Relaxed structures from a DFT study of N on O's site in amorphous In-Ga-Zn oxide (In:Ga:Zn = 2:2:1)

They can include metastable forms and reference structures, such as a clean host or a free molecule. Learned potentials proposed many of the starting structures, and made any amorphous part.

A periodic cell (Ga28In28NO97Zn14, net moment 1 μB), relaxed in r2SCAN:
168
Lattice="12.8371 0 0 0 12.8371 0 0 0 12.8371" pbc="T T T"
O 6.24 1.707 0.111
Ga 7.8 0.773 0.308
O 4.965 11.466 0.397
O 0.264 0.133 0.508
O 9.323 1.717 0.581
In 5.64 3.787 0.625
O 2.493 4.959 0.565
Ga 11.622 11.893 0.602
Ga 11.197 8.773 0.679
Ga 1.365 9.95 0.766
O 6.343 5.986 0.878
Ga 2.562 3.129 1.033
In 0.993 6.372 1.078
O 9.392 4.982 1.192
O 2.036 8.296 1.158
O 9.463 9.014 1.207
In 8.51 10.87 1.239
O 12.361 10.198 1.301
O 3.296 0.778 1.484
O 12.514 4.615 1.509
O 11.92 7.367 1.645
O 2.226 11.246 1.788
Ga 1.46 0.316 1.944
In 5.867 7.933 1.931
O 10.335 11.984 1.913
O 7.471 12.589 1.896
Ga 7.766 5.436 1.952
Zn 10.952 5.728 2.038
Ga 4.073 11.171 2.015
O 7.17 3.655 2.113
In 9.348 2.963 2.212
O 4.216 3.469 2.321
O 1.474 2.335 2.356
O 11.3 2.36 2.638
O 7.295 9.606 2.62
O 4.48 9.457 2.693
O 4.274 6.705 2.759
Ga 12.835 3.32 2.853
O 7.56 6.886 3.045
In 4.404 1.391 3.126
In 2.758 8.126 3.133
O 1.237 6.591 3.193
In 9.028 8.358 3.222
Zn 12.307 10.685 3.249
O 0.289 12.729 3.341
In 10.902 0.463 3.442
Ga 4.189 5.013 3.442
O 4.792 12.031 3.533
Ga 7.458 0.279 3.667
O 10.872 9.236 3.701
O 8.973 1.368 3.78
O 10.462 6.418 3.84
O 6.274 1.723 3.932
In 12.302 7.664 3.932
O 0.82 9.419 3.916
O 8.767 4.177 3.956
Ga 6.946 3.503 4.098
In 6.068 10.26 4.238
O 5.81 4.917 4.334
O 0.052 3.964 4.579
O 2.923 4.615 4.695
O 11.287 11.598 4.716
O 3.232 1.175 4.786
O 7.502 11.684 4.817
Zn 1.27 5.561 4.913
Zn 6.714 6.56 4.862
O 5.876 8.246 5.084
Ga 9.786 5.314 5.188
O 2.922 8.449 5.209
O 8.713 8.902 5.29
Ga 10.218 10.152 5.299
In 0.366 0.006 5.488
O 11.287 1.304 5.476
Zn 9.144 2.386 5.513
Ga 1.594 9.697 5.543
O 0.32 6.983 5.722
In 2.636 2.897 5.798
O 1.943 11.51 5.879
In 3.953 12.409 5.881
Ga 12.177 2.97 6.027
O 7.229 3.169 5.978
O 10.391 3.784 6.091
O 8.181 6.072 6.079
Ga 4.471 8.6 6.138
O 4.704 10.468 6.173
O 0.905 1.876 6.257
O 10.982 8.983 6.547
Ga 9.319 7.775 6.679
O 5.875 0.139 6.769
Ga 10.518 0.195 6.824
O 8.685 0.966 6.81
O 10.612 6.374 6.79
O 9.665 11.318 6.773
Ga 6.157 1.917 6.877
O 4.426 2.564 6.988
In 7.649 11.839 7.064
O 1.034 9.386 7.259
O 12.272 12.146 7.342
In 12.361 7.652 7.506
O 2.434 4.177 7.574
In 7.387 4.66 7.553
O 12.482 3.804 7.721
O 4.039 8.176 7.891
Zn 11.158 10.435 7.911
O 5.454 5.35 7.99
O 6.691 10.141 7.972
O 3.441 12.42 8.044
Ga 4.194 4.026 8.118
Zn 1.487 11.515 8.12
In 10.762 4.797 8.211
O 10.794 1.326 8.32
O 8.752 7.89 8.403
Ga 2.266 8.562 8.4
O 6.765 2.62 8.505
In 4.698 10.64 8.487
Ga 1.139 3.484 8.726
O 8.971 4.033 8.715
O 1.219 7.163 8.833
In 8.786 1.759 8.851
O 11.686 8.959 9.122
Zn 4.799 6.803 9.175
Ga 7.428 8.975 9.207
O 2.734 10.149 9.193
Ga 11.844 0.185 9.325
O 8.171 12.439 9.28
In 3.5 1.166 9.416
O 1.511 1.827 9.413
O 10.735 11.509 9.532
O 11.499 6.241 9.583
O 4.111 3.271 9.806
O 0.539 12.025 9.81
O 6.281 7.74 9.937
O 1.135 4.577 10.232
In 10.077 7.852 10.24
Ga 0.399 6.288 10.258
N 8.728 9.63 10.431
O 5.544 10.739 10.443
Zn 6.673 12.286 10.45
O 5.342 0.86 10.488
In 6.34 2.723 10.588
In 12.13 10.242 10.748
Ga 9.257 11.453 10.695
O 3.889 6.315 10.842
O 8.345 1.975 10.869
O 11.688 1.098 10.966
Zn 2.553 10.941 10.989
O 2.852 0.042 11.236
In 2.977 4.452 11.324
In 0.897 0.907 11.39
O 8.757 6.592 11.375
O 6.357 4.497 11.586
Zn 10.159 2.082 11.664
O 10.941 3.87 11.684
In 6.666 6.67 11.69
O 1.059 6.88 11.835
Zn 2.833 7.683 11.788
O 11.422 8.459 11.762
O 3.459 9.438 11.905
O 0.967 10.386 11.901
Zn 9.653 5.124 11.97
Ga 5.184 9.956 12.082
O 10.662 11.21 12.073
O 8.002 11.997 12.145
O 1.315 2.71 12.407
In 4.445 0.631 12.504
O 3.932 2.883 12.529
Zn 12.563 3.669 12.528
O 6.154 8.558 12.777

A periodic cell (Ga28In28NO97Zn14, net moment 1 μB), relaxed in HSE06:
168
Lattice="12.8371 0 0 0 12.8371 0 0 0 12.8371" pbc="T T T"
O 6.215 1.678 0.168
Ga 7.778 0.755 0.352
O 4.943 11.461 0.39
O 0.274 0.12 0.505
O 2.471 4.962 0.547
O 9.278 1.737 0.592
In 5.646 3.763 0.629
Ga 11.632 11.887 0.592
Ga 11.195 8.769 0.68
Ga 1.36 9.948 0.758
O 6.358 5.997 0.863
Ga 2.553 3.142 1.023
In 0.991 6.381 1.074
O 9.392 4.985 1.209
O 2.031 8.3 1.161
O 9.472 9.026 1.226
In 8.532 10.872 1.25
O 12.358 10.193 1.294
O 3.304 0.76 1.504
O 12.521 4.617 1.522
O 11.921 7.365 1.64
O 2.221 11.238 1.781
Ga 1.459 0.31 1.943
Ga 7.762 5.443 1.946
In 5.872 7.934 1.913
O 10.351 11.998 1.904
O 7.489 12.563 1.926
Ga 4.066 11.168 2.011
O 7.166 3.674 2.115
Zn 10.958 5.727 2.051
In 9.341 2.965 2.222
O 1.471 2.332 2.334
O 4.22 3.471 2.318
O 11.289 2.358 2.638
O 7.303 9.602 2.616
O 4.488 9.45 2.672
Ga 12.832 3.306 2.847
O 4.29 6.703 2.76
O 7.565 6.895 3.035
In 4.413 1.385 3.126
In 2.775 8.118 3.119
O 1.24 6.61 3.181
In 9.027 8.362 3.228
Zn 12.293 10.683 3.245
O 0.289 12.737 3.347
In 10.902 0.466 3.442
Ga 4.201 5.01 3.446
O 4.79 12.011 3.53
Ga 7.463 0.278 3.685
O 10.869 9.225 3.71
O 8.978 1.36 3.788
O 10.47 6.417 3.846
O 6.281 1.727 3.909
In 12.309 7.674 3.926
O 0.806 9.43 3.922
O 8.769 4.165 3.957
Ga 6.947 3.508 4.099
In 6.065 10.264 4.21
O 5.818 4.926 4.34
O 0.054 3.955 4.565
O 2.925 4.605 4.686
O 11.266 11.601 4.701
O 3.278 1.179 4.799
O 7.471 11.683 4.831
Zn 1.263 5.553 4.885
Zn 6.719 6.585 4.856
O 5.879 8.28 5.094
Ga 9.787 5.314 5.183
O 2.94 8.496 5.173
O 8.729 8.889 5.288
Ga 10.22 10.15 5.303
In 0.357 0.009 5.487
O 11.289 1.301 5.486
Zn 9.155 2.385 5.521
Ga 1.606 9.724 5.527
O 0.308 6.973 5.705
In 2.654 2.895 5.794
O 1.94 11.533 5.893
In 3.957 12.42 5.907
Ga 12.187 2.971 6.019
O 7.235 3.158 5.974
O 10.409 3.793 6.074
O 8.186 6.066 6.073
Ga 4.467 8.624 6.141
O 0.917 1.879 6.217
O 4.679 10.485 6.224
O 10.978 8.99 6.555
Ga 9.328 7.774 6.684
O 5.886 0.142 6.78
Ga 10.524 0.19 6.834
O 8.691 0.964 6.825
O 10.62 6.383 6.801
O 9.659 11.322 6.768
Ga 6.163 1.917 6.883
O 4.449 2.587 6.959
In 7.652 11.84 7.072
O 1.042 9.375 7.231
O 12.269 12.139 7.325
In 7.395 4.651 7.533
In 12.373 7.672 7.48
O 2.443 4.154 7.57
O 12.477 3.78 7.726
O 4.016 8.129 7.864
Zn 11.16 10.436 7.915
O 5.475 5.326 8
O 6.69 10.16 7.993
Ga 4.204 4.015 8.113
Zn 1.491 11.539 8.116
O 3.458 12.456 8.066
In 10.776 4.806 8.201
O 10.786 1.298 8.343
O 8.75 7.897 8.399
Ga 2.269 8.565 8.375
O 6.772 2.62 8.504
In 4.704 10.68 8.494
Ga 1.145 3.484 8.725
O 8.987 4.027 8.663
O 1.196 7.191 8.831
In 8.789 1.759 8.85
O 11.682 8.945 9.123
Zn 4.811 6.797 9.163
Ga 7.425 8.97 9.202
O 2.745 10.157 9.158
O 8.177 12.438 9.306
Ga 11.827 0.171 9.357
O 1.519 1.836 9.428
In 3.496 1.17 9.458
O 10.737 11.489 9.542
O 11.487 6.217 9.606
O 4.112 3.263 9.799
O 0.536 12.031 9.805
O 6.289 7.73 9.94
O 1.159 4.593 10.214
Ga 0.397 6.291 10.249
In 10.072 7.841 10.232
N 8.726 9.621 10.429
O 5.529 10.76 10.447
O 5.343 0.879 10.521
Zn 6.676 12.298 10.475
In 6.346 2.733 10.574
Ga 9.254 11.443 10.702
O 8.34 2.001 10.85
O 3.873 6.301 10.821
In 12.115 10.22 10.75
O 11.682 1.083 10.991
Zn 2.526 10.935 10.967
O 2.843 0.046 11.248
In 2.981 4.452 11.318
In 0.891 0.916 11.392
O 8.757 6.582 11.366
O 6.348 4.481 11.601
Zn 10.142 2.082 11.68
O 10.934 3.859 11.712
In 6.681 6.67 11.689
O 1.043 6.88 11.833
Zn 2.828 7.669 11.768
O 11.393 8.459 11.762
O 3.445 9.431 11.874
O 0.95 10.372 11.891
Zn 9.649 5.118 11.991
Ga 5.162 9.954 12.073
O 10.667 11.206 12.068
O 8.013 11.996 12.172
O 1.308 2.708 12.403
In 4.432 0.627 12.519
O 3.926 2.889 12.535
Zn 12.56 3.673 12.551
O 6.126 8.552 12.765

A periodic cell (Ga28In28NO97Zn14, charge -1), relaxed in r2SCAN:
168
Lattice="12.8371 0 0 0 12.8371 0 0 0 12.8371" pbc="T T T"
O 6.298 1.637 0.037
O 4.872 11.445 0.392
O 0.289 0.075 0.494
Ga 7.745 0.505 0.514
O 9.257 1.543 0.64
O 2.531 4.943 0.584
Ga 11.589 11.87 0.588
In 5.658 3.65 0.658
Ga 11.208 8.672 0.676
O 6.361 6.088 0.834
Ga 1.329 9.898 0.751
Ga 2.562 3.124 1.056
In 0.995 6.327 1.099
O 2.043 8.249 1.125
O 9.427 8.751 1.126
O 9.389 4.924 1.187
O 12.338 10.102 1.229
O 12.541 4.588 1.514
O 3.341 0.661 1.556
O 11.925 7.297 1.662
O 2.168 11.192 1.785
Ga 7.77 5.46 1.89
Ga 1.463 0.266 1.955
In 5.832 7.909 1.964
Ga 4.014 11.177 2.034
O 7.096 12.609 2.031
O 7.156 3.692 2.141
Zn 10.941 5.661 2.065
O 10.614 11.922 2.087
In 9.3 2.902 2.195
O 1.481 2.309 2.338
O 4.236 3.427 2.348
O 11.283 2.404 2.628
O 4.403 9.431 2.637
O 7.153 9.458 2.607
O 4.259 6.67 2.755
Ga 0.011 3.3 2.864
O 7.624 6.813 3.087
In 2.737 8.113 3.118
In 4.473 1.327 3.16
O 1.236 6.584 3.203
In 8.914 8.478 3.189
Zn 12.128 10.704 3.17
O 0.343 12.78 3.396
In 10.97 0.508 3.473
Ga 4.202 4.984 3.46
O 4.686 11.938 3.642
Ga 7.48 0.246 3.711
O 10.792 9.214 3.681
O 8.995 1.321 3.785
O 10.54 6.313 3.874
In 12.265 7.657 3.936
O 0.713 9.438 3.899
O 8.789 4.066 4.025
O 6.285 1.728 4.057
Ga 6.948 3.507 4.156
In 6.054 10.242 4.207
O 5.805 4.916 4.382
O 0.092 3.921 4.596
O 2.926 4.603 4.705
O 3.265 1.183 4.81
O 11.312 11.594 4.801
Zn 1.268 5.548 4.911
Zn 6.737 6.567 4.87
O 7.471 11.645 4.868
O 5.828 8.224 5.075
Ga 9.793 5.286 5.208
O 2.889 8.489 5.176
O 8.684 8.905 5.317
Ga 10.203 10.151 5.304
In 0.403 0.004 5.505
O 11.319 1.316 5.489
Zn 9.159 2.394 5.497
Ga 1.527 9.699 5.508
O 0.314 6.963 5.718
In 2.661 2.89 5.825
O 1.953 11.485 5.887
In 3.956 12.374 5.869
O 7.228 3.176 6.041
Ga 12.202 2.963 6.061
O 10.416 3.781 6.141
O 8.193 6.062 6.097
Ga 4.429 8.583 6.137
O 0.932 1.871 6.311
O 4.696 10.436 6.253
O 10.979 8.967 6.527
Ga 9.298 7.777 6.704
O 5.87 0.116 6.821
Ga 10.538 0.167 6.8
O 8.708 0.957 6.788
O 10.607 6.386 6.844
O 9.673 11.3 6.803
Ga 6.161 1.898 6.91
O 4.429 2.544 7.048
In 7.652 11.811 7.072
O 1.002 9.361 7.238
O 12.32 12.143 7.362
In 12.352 7.64 7.494
O 2.457 4.181 7.596
In 7.388 4.659 7.585
O 12.504 3.82 7.742
O 3.974 8.072 7.859
Zn 11.219 10.418 7.879
O 6.713 10.136 8.042
O 3.421 12.434 8.038
O 5.466 5.339 8.05
Zn 1.501 11.526 8.113
Ga 4.21 4.013 8.168
In 10.771 4.794 8.231
O 10.829 1.309 8.294
O 8.73 7.914 8.434
Ga 2.238 8.551 8.379
O 6.776 2.6 8.541
In 4.709 10.678 8.474
Ga 1.159 3.478 8.739
O 8.976 4.047 8.739
In 8.831 1.775 8.807
O 1.185 7.165 8.858
O 11.669 8.933 9.117
O 2.743 10.138 9.148
Zn 4.772 6.82 9.181
Ga 11.88 0.178 9.313
Ga 7.451 9.01 9.317
O 8.178 12.422 9.253
In 3.501 1.165 9.418
O 1.507 1.816 9.426
O 10.777 11.494 9.486
O 11.455 6.191 9.671
O 0.562 12.003 9.829
O 4.095 3.261 9.851
O 6.258 7.739 9.971
O 1.152 4.578 10.235
In 10.037 7.863 10.233
Ga 0.37 6.271 10.275
O 5.494 10.773 10.438
O 5.329 0.833 10.469
Zn 6.684 12.287 10.454
In 6.431 2.619 10.648
Ga 9.26 11.413 10.55
N 8.649 9.599 10.669
O 8.431 1.958 10.808
In 12.114 10.223 10.752
O 3.978 6.268 10.917
Zn 2.526 10.919 10.947
O 11.701 1.073 10.966
O 2.854 0.017 11.24
In 2.975 4.411 11.347
In 0.905 0.888 11.406
O 8.726 6.54 11.367
In 6.618 6.533 11.612
Zn 10.135 1.953 11.745
O 6.392 4.397 11.658
O 11.407 8.425 11.745
O 10.895 3.764 11.769
Zn 2.819 7.608 11.823
O 3.453 9.355 11.822
Zn 9.652 5.076 11.929
O 1.052 6.821 11.855
O 0.984 10.285 11.86
O 10.63 11.22 12.034
Ga 5.101 9.993 12.058
O 7.893 11.922 12.098
O 1.326 2.714 12.4
In 4.447 0.603 12.513
O 3.924 2.81 12.577
Zn 12.544 3.616 12.555
In 8.163 9.818 12.749
O 6.287 8.748 12.784

A periodic cell (Ga28In28NO97Zn14, charge -1), relaxed in HSE06:
168
Lattice="12.8371 0 0 0 12.8371 0 0 0 12.8371" pbc="T T T"
O 6.277 1.58 0.105
O 4.841 11.464 0.404
O 0.298 0.068 0.489
Ga 7.751 0.469 0.536
O 9.223 1.562 0.644
O 2.507 4.942 0.562
Ga 11.605 11.858 0.575
In 5.663 3.569 0.676
Ga 11.193 8.672 0.678
Ga 1.323 9.897 0.748
O 6.421 6.183 0.804
Ga 2.548 3.131 1.043
In 0.988 6.339 1.089
O 2.035 8.253 1.129
O 9.416 8.791 1.131
O 9.396 4.926 1.193
O 12.332 10.092 1.219
O 12.553 4.592 1.521
O 3.332 0.658 1.58
O 11.917 7.297 1.655
O 2.155 11.191 1.786
Ga 7.776 5.487 1.865
In 5.837 7.936 1.938
Ga 1.452 0.266 1.959
Ga 3.996 11.176 2.044
O 7.204 12.497 2.042
O 7.154 3.733 2.127
Zn 10.95 5.656 2.077
O 10.661 11.941 2.086
In 9.293 2.902 2.2
O 1.474 2.317 2.324
O 4.235 3.429 2.349
O 11.274 2.413 2.634
O 4.395 9.427 2.617
O 4.286 6.667 2.747
O 7.132 9.434 2.657
Ga 0.008 3.297 2.865
O 7.665 6.806 3.095
In 2.76 8.095 3.101
In 4.451 1.329 3.173
O 1.242 6.6 3.188
In 8.901 8.498 3.19
Zn 12.095 10.702 3.166
O 0.347 12.812 3.414
In 10.976 0.517 3.479
Ga 4.215 4.984 3.464
O 4.678 11.927 3.65
Ga 7.494 0.226 3.705
O 10.779 9.2 3.686
O 9.002 1.308 3.786
O 10.581 6.286 3.889
In 12.272 7.664 3.928
O 0.681 9.454 3.91
O 6.3 1.725 3.965
O 8.787 4.039 4.024
Ga 6.945 3.505 4.143
In 6.041 10.246 4.216
O 5.814 4.917 4.385
O 0.097 3.916 4.591
O 2.932 4.598 4.702
O 3.303 1.194 4.844
O 11.287 11.6 4.795
Zn 1.262 5.546 4.887
Zn 6.744 6.587 4.856
O 7.436 11.649 4.891
O 5.824 8.243 5.102
O 2.899 8.531 5.139
Ga 9.793 5.274 5.196
O 8.699 8.895 5.321
Ga 10.202 10.148 5.31
In 0.394 0.012 5.512
O 11.319 1.315 5.501
Zn 9.163 2.387 5.497
Ga 1.529 9.72 5.491
O 0.316 6.971 5.702
In 2.668 2.898 5.834
O 1.947 11.504 5.896
In 3.955 12.375 5.891
O 7.211 3.15 6.025
Ga 12.207 2.966 6.058
O 10.427 3.786 6.129
O 8.206 6.048 6.089
Ga 4.413 8.592 6.143
O 0.94 1.879 6.288
O 4.666 10.441 6.296
O 10.979 8.974 6.533
Ga 9.309 7.773 6.705
O 5.871 0.117 6.831
Ga 10.539 0.162 6.808
O 8.712 0.958 6.801
O 9.664 11.303 6.803
Ga 6.153 1.894 6.927
O 10.621 6.397 6.862
O 4.436 2.561 7.042
In 7.653 11.817 7.081
O 1.014 9.36 7.218
O 12.313 12.141 7.35
In 7.392 4.64 7.549
In 12.361 7.655 7.469
O 2.462 4.171 7.602
O 12.495 3.8 7.753
O 3.944 8.015 7.832
Zn 11.218 10.417 7.881
O 5.49 5.314 8.067
O 6.707 10.156 8.068
Zn 1.506 11.527 8.108
O 3.433 12.456 8.06
Ga 4.214 4.01 8.173
In 10.779 4.804 8.226
O 10.819 1.283 8.313
O 8.728 7.915 8.427
Ga 2.238 8.545 8.361
O 6.78 2.602 8.542
In 4.711 10.715 8.489
Ga 1.16 3.481 8.743
O 8.985 4.036 8.684
In 8.833 1.778 8.804
O 1.159 7.181 8.851
O 11.669 8.92 9.117
O 2.758 10.127 9.128
Zn 4.785 6.816 9.172
Ga 11.872 0.163 9.33
Ga 7.453 9.002 9.31
O 8.181 12.426 9.261
O 1.514 1.826 9.438
In 3.493 1.167 9.451
O 10.783 11.476 9.491
O 11.446 6.165 9.697
O 0.564 12.001 9.818
O 4.093 3.261 9.853
O 6.268 7.726 9.985
O 1.171 4.591 10.228
In 10.038 7.855 10.217
Ga 0.368 6.272 10.269
O 5.468 10.815 10.448
O 5.327 0.861 10.499
Ga 9.259 11.404 10.539
Zn 6.687 12.309 10.47
In 6.427 2.635 10.632
N 8.657 9.591 10.653
O 8.417 1.984 10.792
In 12.099 10.2 10.756
O 3.959 6.26 10.896
Zn 2.502 10.91 10.931
O 11.698 1.053 10.978
O 2.844 0.02 11.244
In 2.981 4.417 11.344
O 8.74 6.514 11.335
In 0.898 0.89 11.404
In 6.654 6.5 11.59
Zn 10.12 1.954 11.748
O 6.372 4.373 11.7
O 11.374 8.423 11.746
O 10.903 3.747 11.784
O 1.041 6.831 11.85
Zn 2.821 7.607 11.809
O 3.449 9.361 11.82
Zn 9.674 5.069 11.943
O 0.966 10.28 11.857
O 10.637 11.22 12.027
Ga 5.084 10.026 12.064
O 7.909 11.916 12.09
O 1.323 2.703 12.394
In 4.423 0.6 12.526
O 3.917 2.804 12.583
Zn 12.55 3.616 12.576
In 8.172 9.816 12.712
O 6.291 8.828 12.795

A periodic cell (Ga28In28O98Zn14), relaxed in r2SCAN:
168
Lattice="12.8371 0 0 0 12.8371 0 0 0 12.8371" pbc="T T T"
O 6.457 9.023 0.108
O 6.247 1.582 0.288
Ga 7.815 0.616 0.41
O 4.954 11.505 0.435
O 0.308 0.089 0.476
O 9.289 1.658 0.608
O 2.504 4.964 0.573
Ga 11.601 11.917 0.598
In 5.667 3.639 0.661
Ga 11.119 8.785 0.689
O 6.39 6.23 0.788
Ga 1.334 9.924 0.769
In 7.927 10.439 0.93
Ga 2.566 3.135 1.043
In 0.982 6.38 1.069
O 2.076 8.28 1.127
O 9.402 5.003 1.159
O 9.386 8.963 1.244
O 12.351 10.157 1.232
O 3.288 0.776 1.512
O 12.521 4.644 1.497
O 11.898 7.387 1.643
Ga 7.77 5.535 1.83
O 2.209 11.229 1.762
Ga 1.461 0.316 1.941
O 7.553 12.338 1.899
Zn 10.948 5.74 2.039
In 5.854 7.966 1.97
Ga 4.041 11.163 2.035
O 7.178 3.781 2.099
O 10.591 11.957 2.076
In 9.339 2.972 2.194
O 4.233 3.46 2.332
O 1.471 2.368 2.353
O 11.303 2.431 2.623
O 4.441 9.451 2.7
O 4.287 6.697 2.763
O 7.213 9.499 2.755
Ga 0.01 3.364 2.857
In 4.45 1.363 3.125
O 7.582 6.837 3.081
In 2.751 8.12 3.127
O 1.23 6.604 3.18
Zn 12.179 10.734 3.179
In 9.009 8.361 3.282
O 0.356 12.792 3.381
In 10.993 0.532 3.469
Ga 4.2 5.005 3.451
Ga 7.546 0.189 3.619
O 4.763 12.001 3.57
O 9.013 1.322 3.748
O 10.845 9.252 3.727
O 6.37 1.691 3.793
O 10.465 6.408 3.851
In 12.298 7.695 3.912
O 0.778 9.462 3.883
O 8.806 4.067 4.013
Ga 6.959 3.493 4.084
In 6.037 10.253 4.326
O 5.799 4.883 4.373
O 0.051 3.99 4.589
O 2.923 4.632 4.7
O 3.332 1.228 4.824
O 11.362 11.616 4.807
Zn 1.268 5.578 4.906
Zn 6.708 6.536 4.869
O 7.491 11.67 4.857
O 5.852 8.211 5.13
Ga 9.801 5.303 5.196
O 2.897 8.468 5.201
O 8.714 8.916 5.342
Ga 10.244 10.175 5.328
In 0.396 0.006 5.511
O 11.314 1.337 5.496
Zn 9.158 2.39 5.477
Ga 1.558 9.718 5.514
O 0.31 6.998 5.7
In 2.668 2.922 5.825
O 1.972 11.511 5.873
In 3.956 12.405 5.884
Ga 12.204 2.99 6.044
O 7.196 3.139 5.968
O 10.408 3.795 6.133
O 8.195 6.058 6.076
Ga 4.432 8.573 6.157
O 4.706 10.45 6.205
O 0.937 1.895 6.26
O 10.981 8.991 6.579
Ga 9.326 7.784 6.712
O 5.878 0.129 6.804
Ga 10.551 0.202 6.823
O 8.717 0.983 6.805
O 10.617 6.39 6.823
O 9.694 11.334 6.798
Ga 6.144 1.909 6.899
O 4.42 2.565 7.078
In 7.68 11.857 7.074
O 1.023 9.39 7.241
O 12.332 12.164 7.396
In 7.408 4.645 7.526
In 12.375 7.656 7.494
O 2.461 4.222 7.591
O 12.512 3.822 7.737
O 4.019 8.156 7.909
Zn 11.212 10.442 7.921
O 6.719 10.168 8.01
O 3.441 12.453 8.047
O 5.504 5.38 8.057
Ga 4.215 4.076 8.151
In 10.776 4.797 8.223
Zn 1.495 11.566 8.157
O 10.822 1.326 8.328
O 8.737 7.883 8.442
Ga 2.25 8.591 8.399
O 6.794 2.627 8.498
In 4.712 10.682 8.481
Ga 1.17 3.505 8.738
O 8.976 4.048 8.732
In 8.824 1.773 8.841
O 1.224 7.174 8.83
O 11.708 8.95 9.141
Zn 4.819 6.866 9.209
Ga 7.479 9.031 9.239
O 2.739 10.179 9.171
O 8.209 12.427 9.275
Ga 11.84 0.178 9.357
In 3.538 1.2 9.419
O 1.553 1.849 9.423
O 10.752 11.488 9.532
O 11.501 6.221 9.62
O 4.153 3.328 9.842
O 0.544 12.038 9.874
O 6.27 7.862 10.032
O 1.177 4.6 10.239
In 10.084 7.878 10.204
Ga 0.409 6.296 10.255
O 5.515 10.875 10.426
Zn 6.701 12.385 10.431
O 5.362 0.936 10.525
O 8.7 9.642 10.485
In 6.379 2.769 10.556
Ga 9.262 11.41 10.671
O 8.347 1.972 10.848
In 12.15 10.244 10.778
O 3.994 6.322 10.914
O 11.692 1.109 10.986
Zn 2.603 10.919 10.999
O 2.88 0.029 11.225
O 8.781 6.58 11.306
In 0.918 0.908 11.387
In 3.001 4.474 11.351
In 6.709 6.6 11.603
Zn 10.134 2.045 11.693
O 10.936 3.825 11.719
O 6.454 4.447 11.703
O 1.073 6.885 11.83
Zn 2.845 7.679 11.838
O 11.341 8.482 11.766
O 3.585 9.387 11.842
O 1.05 10.212 11.845
Zn 9.698 5.131 11.922
Ga 5.23 10.059 12.053
O 10.657 11.234 12.053
O 7.937 11.94 12.09
O 1.333 2.714 12.405
In 4.436 0.63 12.521
O 3.945 2.862 12.542
Zn 12.568 3.645 12.546
